Relaxed structures from a DFT study of PhEt adsorbed on Mo(110) precovered with 8.0 O per nm²

They can include metastable forms and reference structures, such as a clean host or a free molecule. Learned potentials proposed many of the starting structures, and made any amorphous part.

A slab (C8H10Mo64O9), relaxed in rev-vdW-DF2 with the first 32 atoms held:
91
Lattice="10.9074 0 0 -3.6358 10.2836 0 0 0 25" pbc="T T F"
Mo 0 0 6
Mo 2.727 0 6
Mo 5.454 0 6
Mo 8.181 0 6
Mo -0.909 2.571 6
Mo 1.818 2.571 6
Mo 4.545 2.571 6
Mo 7.272 2.571 6
Mo -1.818 5.142 6
Mo 0.909 5.142 6
Mo 3.636 5.142 6
Mo 6.363 5.142 6
Mo -2.727 7.713 6
Mo 0 7.713 6
Mo 2.727 7.713 6
Mo 5.454 7.713 6
Mo 0.909 1.285 8.226
Mo 3.636 1.285 8.226
Mo 6.363 1.285 8.226
Mo 9.089 1.285 8.226
Mo 0 3.856 8.226
Mo 2.727 3.856 8.226
Mo 5.454 3.856 8.226
Mo 8.181 3.856 8.226
Mo -0.909 6.427 8.226
Mo 1.818 6.427 8.226
Mo 4.545 6.427 8.226
Mo 7.272 6.427 8.226
Mo -1.818 8.998 8.226
Mo 0.909 8.998 8.226
Mo 3.636 8.998 8.226
Mo 6.363 8.998 8.226
Mo 7.279 2.562 10.446
Mo 0.011 7.707 10.442
Mo 2.738 7.706 10.416
Mo 5.469 7.703 10.439
Mo 4.551 10.282 10.42
Mo 1.857 2.542 10.461
Mo 4.59 2.543 10.488
Mo -0.898 2.56 10.484
Mo -1.813 5.137 10.505
Mo 0.92 5.133 10.478
Mo 3.659 5.13 10.494
Mo 6.374 5.134 10.469
Mo -2.714 7.703 10.467
Mo -3.616 10.267 10.495
Mo -0.87 10.252 10.482
Mo 1.829 10.277 10.464
Mo 9.145 1.347 12.648
Mo 1.777 6.359 12.649
Mo 6.399 9.037 12.649
Mo 1.013 1.248 12.67
Mo 6.474 1.155 12.723
Mo 0.159 3.745 12.744
Mo 5.642 3.747 12.712
Mo 2.79 3.773 12.662
Mo 8.238 3.866 12.679
Mo -0.901 6.369 12.68
Mo 4.517 6.381 12.655
Mo 7.237 6.453 12.748
Mo -1.654 8.864 12.715
Mo 1.048 8.908 12.668
Mo 3.745 8.921 12.663
Mo 3.706 1.247 12.789
O 10.46 0.382 13.821
O 3.122 5.44 13.821
O 2.268 0.291 13.891
O 4.108 2.933 13.884
O 9.555 2.927 13.895
O 0.421 5.441 13.894
O 5.837 5.463 13.869
O 8.612 5.478 13.879
O 7.703 8.101 13.869
C 5.038 0.376 14.776
C 7.459 0.018 14.855
C 2.274 8.348 14.879
C 3.634 8.862 14.87
C 1.166 9.23 14.921
C 6.368 0.941 14.971
H 4.224 1.009 15.149
H 8.446 0.379 15.161
H 2.132 7.31 15.19
H 4.423 8.245 15.311
H 0.213 8.888 15.327
H 7.548 2.625 15.601
H 5.798 2.93 15.59
C 6.565 2.179 15.827
C 6.491 1.828 17.322
H 7.269 1.1 17.597
H 5.513 1.395 17.579
H 6.636 2.729 17.933

A slab (C8H10Mo64O9), relaxed in rev-vdW-DF2 with the first 32 atoms held:
91
Lattice="10.9074 0 0 -3.6358 10.2836 0 0 0 25" pbc="T T F"
Mo 0 0 6
Mo 2.727 0 6
Mo 5.454 0 6
Mo 8.181 0 6
Mo -0.909 2.571 6
Mo 1.818 2.571 6
Mo 4.545 2.571 6
Mo 7.272 2.571 6
Mo -1.818 5.142 6
Mo 0.909 5.142 6
Mo 3.636 5.142 6
Mo 6.363 5.142 6
Mo -2.727 7.713 6
Mo 0 7.713 6
Mo 2.727 7.713 6
Mo 5.454 7.713 6
Mo 0.909 1.285 8.226
Mo 3.636 1.285 8.226
Mo 6.363 1.285 8.226
Mo 9.089 1.285 8.226
Mo 0 3.856 8.226
Mo 2.727 3.856 8.226
Mo 5.454 3.856 8.226
Mo 8.181 3.856 8.226
Mo -0.909 6.427 8.226
Mo 1.818 6.427 8.226
Mo 4.545 6.427 8.226
Mo 7.272 6.427 8.226
Mo -1.818 8.998 8.226
Mo 0.909 8.998 8.226
Mo 3.636 8.998 8.226
Mo 6.363 8.998 8.226
Mo 10.9 0.004 10.432
Mo -1.788 5.146 10.444
Mo 1.824 10.255 10.443
Mo 4.575 2.539 10.511
Mo 7.321 2.537 10.451
Mo -0.877 2.552 10.459
Mo 1.832 2.553 10.453
Mo 0.915 5.142 10.472
Mo 3.664 5.121 10.495
Mo 6.402 5.124 10.51
Mo -2.72 7.719 10.464
Mo -0.004 7.716 10.466
Mo 2.729 7.706 10.472
Mo 5.475 7.704 10.45
Mo -0.915 10.276 10.467
Mo 4.57 10.26 10.455
Mo 0.176 3.903 12.631
Mo 3.649 8.816 12.628
Mo 6.426 1.057 12.661
Mo 0.935 1.309 12.72
Mo 3.681 1.327 12.669
Mo 9.087 1.294 12.675
Mo 2.862 3.857 12.672
Mo 8.418 3.876 12.664
Mo 4.588 6.3 12.674
Mo 1.864 6.396 12.725
Mo 7.249 6.371 12.669
Mo -0.907 6.459 12.73
Mo -1.855 9.028 12.654
Mo 0.879 8.988 12.731
Mo 6.341 8.955 12.694
Mo 5.708 3.682 12.777
O 7.285 2.562 13.793
O 4.979 0.361 13.896
O 4.14 2.917 13.887
O 0.425 5.444 13.895
O 5.903 5.421 13.892
O 3.193 5.453 13.904
O 8.594 5.47 13.896
O -0.563 8.111 13.907
O 2.283 8.069 13.893
C 9.422 0.137 14.817
C 10.259 1.326 14.798
C -3.104 9.001 14.804
C -2.265 10.2 14.797
C 6.379 9.114 14.936
C 0.792 1.232 14.959
H 8.394 0.247 15.174
H 9.807 2.252 15.169
H -2.646 8.075 15.16
H -1.243 10.082 15.169
H 5.82 8.308 15.415
H 2.573 2.23 15.641
H 1.137 3.258 15.599
C 1.491 2.241 15.846
C 1.235 1.951 17.331
H 1.607 0.953 17.61
H 0.16 1.99 17.564
H 1.748 2.692 17.959

A slab (C8H10Mo64O9), relaxed in rev-vdW-DF2 with the first 32 atoms held:
91
Lattice="10.9074 0 0 -3.6358 10.2836 0 0 0 25" pbc="T T F"
Mo 0 0 6
Mo 2.727 0 6
Mo 5.454 0 6
Mo 8.181 0 6
Mo -0.909 2.571 6
Mo 1.818 2.571 6
Mo 4.545 2.571 6
Mo 7.272 2.571 6
Mo -1.818 5.142 6
Mo 0.909 5.142 6
Mo 3.636 5.142 6
Mo 6.363 5.142 6
Mo -2.727 7.713 6
Mo 0 7.713 6
Mo 2.727 7.713 6
Mo 5.454 7.713 6
Mo 0.909 1.285 8.226
Mo 3.636 1.285 8.226
Mo 6.363 1.285 8.226
Mo 9.089 1.285 8.226
Mo 0 3.856 8.226
Mo 2.727 3.856 8.226
Mo 5.454 3.856 8.226
Mo 8.181 3.856 8.226
Mo -0.909 6.427 8.226
Mo 1.818 6.427 8.226
Mo 4.545 6.427 8.226
Mo 7.272 6.427 8.226
Mo -1.818 8.998 8.226
Mo 0.909 8.998 8.226
Mo 3.636 8.998 8.226
Mo 6.363 8.998 8.226
Mo 4.543 2.572 10.425
Mo 3.668 5.12 10.447
Mo -0.902 10.28 10.439
Mo 5.456 0.006 10.46
Mo -0.87 2.538 10.498
Mo 1.841 2.54 10.469
Mo 7.289 2.557 10.452
Mo -1.772 5.115 10.5
Mo 0.967 5.098 10.463
Mo 6.379 5.125 10.459
Mo -2.707 7.7 10.493
Mo 0.028 7.694 10.482
Mo 2.739 7.701 10.471
Mo 5.453 7.703 10.471
Mo 4.557 10.267 10.461
Mo 7.258 10.272 10.453
Mo 6.382 1.331 12.563
Mo 5.58 3.897 12.649
Mo 4.676 6.476 12.639
Mo -1.793 8.859 12.645
Mo 1.014 1.117 12.716
Mo 3.703 1.226 12.732
Mo 9.097 1.284 12.735
Mo 2.817 3.855 12.675
Mo 8.299 3.861 12.655
Mo -0.706 6.254 12.73
Mo 1.968 6.39 12.655
Mo 7.364 6.393 12.732
Mo 0.874 8.96 12.669
Mo 3.613 9.034 12.733
Mo 6.399 8.967 12.716
Mo 0.169 3.754 12.763
O 10.394 0.289 13.897
O 7.573 0.452 13.884
O 9.569 2.949 13.893
O 5.9 5.474 13.896
O 8.725 5.458 13.888
O -0.466 7.968 13.863
O 2.209 7.976 13.854
O 7.74 8.04 13.903
O 4.938 8.068 13.886
C 3.988 2.898 14.757
C 1.603 3.526 14.804
C 2.277 1.114 14.852
C 3.696 1.47 14.908
C 1.249 2.121 14.859
C 2.984 3.916 14.907
H 5.014 3.193 15.03
H 0.858 4.253 15.157
H 2.012 0.133 15.258
H 0.272 1.863 15.269
H 3.268 4.896 15.295
H 5.669 0.837 15.519
H 0.806 9.851 15.592
C 4.617 0.64 15.787
C 4.397 0.938 17.277
H 4.594 1.997 17.502
H 3.362 0.714 17.577
H 5.071 0.328 17.894

A slab (C8H10Mo64O9), relaxed in rev-vdW-DF2 with the first 32 atoms held:
91
Lattice="10.9074 0 0 -3.6358 10.2836 0 0 0 25" pbc="T T F"
Mo 0 0 6
Mo 2.727 0 6
Mo 5.454 0 6
Mo 8.181 0 6
Mo -0.909 2.571 6
Mo 1.818 2.571 6
Mo 4.545 2.571 6
Mo 7.272 2.571 6
Mo -1.818 5.142 6
Mo 0.909 5.142 6
Mo 3.636 5.142 6
Mo 6.363 5.142 6
Mo -2.727 7.713 6
Mo 0 7.713 6
Mo 2.727 7.713 6
Mo 5.454 7.713 6
Mo 0.909 1.285 8.226
Mo 3.636 1.285 8.226
Mo 6.363 1.285 8.226
Mo 9.089 1.285 8.226
Mo 0 3.856 8.226
Mo 2.727 3.856 8.226
Mo 5.454 3.856 8.226
Mo 8.181 3.856 8.226
Mo -0.909 6.427 8.226
Mo 1.818 6.427 8.226
Mo 4.545 6.427 8.226
Mo 7.272 6.427 8.226
Mo -1.818 8.998 8.226
Mo 0.909 8.998 8.226
Mo 3.636 8.998 8.226
Mo 6.363 8.998 8.226
Mo 10.883 0.015 10.442
Mo 7.32 2.521 10.446
Mo 1.817 2.556 10.443
Mo -1.779 5.129 10.443
Mo 4.573 2.543 10.493
Mo -0.886 2.567 10.477
Mo 0.908 5.146 10.471
Mo 3.642 5.112 10.472
Mo 6.397 5.132 10.476
Mo -0.004 7.714 10.481
Mo 2.738 7.696 10.492
Mo 5.443 7.7 10.454
Mo 8.175 7.717 10.478
Mo 1.831 10.245 10.453
Mo -0.922 10.274 10.469
Mo 4.579 10.272 10.458
Mo 5.671 3.719 12.646
Mo 0.17 3.927 12.647
Mo 2.842 3.86 12.645
Mo 7.304 6.419 12.574
Mo 6.411 0.97 12.691
Mo 3.66 1.319 12.662
Mo 9.053 1.329 12.736
Mo 0.95 1.366 12.696
Mo 8.338 3.976 12.688
Mo 1.88 6.39 12.727
Mo -0.9 6.514 12.745
Mo 3.593 8.892 12.665
Mo 6.354 8.997 12.716
Mo -1.884 9.072 12.674
Mo 4.633 6.258 12.753
Mo 0.871 8.978 12.755
O 7.223 2.574 13.709
O 4.201 2.951 13.81
O 4.899 0.37 13.929
O 3.228 5.426 13.91
O 0.414 5.482 13.903
O 8.563 5.544 13.917
O 5.938 7.226 13.863
O 2.286 8.063 13.922
O -0.609 8.164 13.945
C 1.322 0.111 14.806
C 7.563 9.362 14.823
C 9.448 0.862 14.944
C -0.431 1.854 14.854
C 6.176 9.747 14.922
C 0.973 1.508 14.951
H -0.686 2.877 15.157
H 7.835 8.377 15.209
H -1.321 10.117 15.172
H 8.482 1.152 15.369
H 5.488 9.032 15.379
H 1.706 3.461 15.505
H 2.918 2.179 15.589
C 1.86 2.405 15.788
C 1.563 2.222 17.283
H 0.519 2.479 17.518
H 1.736 1.181 17.596
H 2.217 2.871 17.883

A slab (Mo64O9), relaxed in rev-vdW-DF2 with the first 32 atoms held:
73
Lattice="10.9074 0 0 -3.6358 10.2836 0 0 0 25" pbc="T T F"
Mo 0 0 6
Mo 2.727 0 6
Mo 5.454 0 6
Mo 8.181 0 6
Mo -0.909 2.571 6
Mo 1.818 2.571 6
Mo 4.545 2.571 6
Mo 7.272 2.571 6
Mo -1.818 5.142 6
Mo 0.909 5.142 6
Mo 3.636 5.142 6
Mo 6.363 5.142 6
Mo -2.727 7.713 6
Mo 0 7.713 6
Mo 2.727 7.713 6
Mo 5.454 7.713 6
Mo 0.909 1.285 8.226
Mo 3.636 1.285 8.226
Mo 6.363 1.285 8.226
Mo 9.089 1.285 8.226
Mo 0 3.856 8.226
Mo 2.727 3.856 8.226
Mo 5.454 3.856 8.226
Mo 8.181 3.856 8.226
Mo -0.909 6.427 8.226
Mo 1.818 6.427 8.226
Mo 4.545 6.427 8.226
Mo 7.272 6.427 8.226
Mo -1.818 8.998 8.226
Mo 0.909 8.998 8.226
Mo 3.636 8.998 8.226
Mo 6.363 8.998 8.226
Mo 7.283 2.555 10.444
Mo 0.019 7.707 10.444
Mo 2.748 7.711 10.425
Mo 5.477 7.696 10.44
Mo 4.553 10.264 10.426
Mo 5.449 0.003 10.482
Mo 1.863 2.539 10.472
Mo -0.89 2.555 10.491
Mo 4.569 2.563 10.459
Mo -1.811 5.137 10.499
Mo 0.931 5.129 10.491
Mo 3.659 5.136 10.515
Mo 6.372 5.139 10.466
Mo -2.721 7.705 10.466
Mo -3.622 10.264 10.515
Mo -0.894 10.264 10.459
Mo 6.483 1.232 12.573
Mo 1 8.903 12.574
Mo 3.685 8.964 12.564
Mo 1.022 1.238 12.686
Mo 9.122 1.349 12.688
Mo 0.18 3.729 12.74
Mo 2.81 3.766 12.686
Mo 5.658 3.783 12.702
Mo 8.236 3.874 12.679
Mo -0.907 6.37 12.679
Mo 1.769 6.376 12.688
Mo 4.489 6.447 12.703
Mo -1.68 8.831 12.703
Mo 6.326 9.044 12.703
Mo 3.704 1.237 12.772
Mo 7.222 6.462 12.751
O 10.476 0.397 13.833
O 3.118 5.416 13.833
O 2.366 0.23 13.868
O 4.208 2.834 13.867
O 9.571 2.933 13.879
O 0.425 5.424 13.879
O 5.823 5.475 13.867
O 8.608 5.483 13.872
O 7.687 8.111 13.867
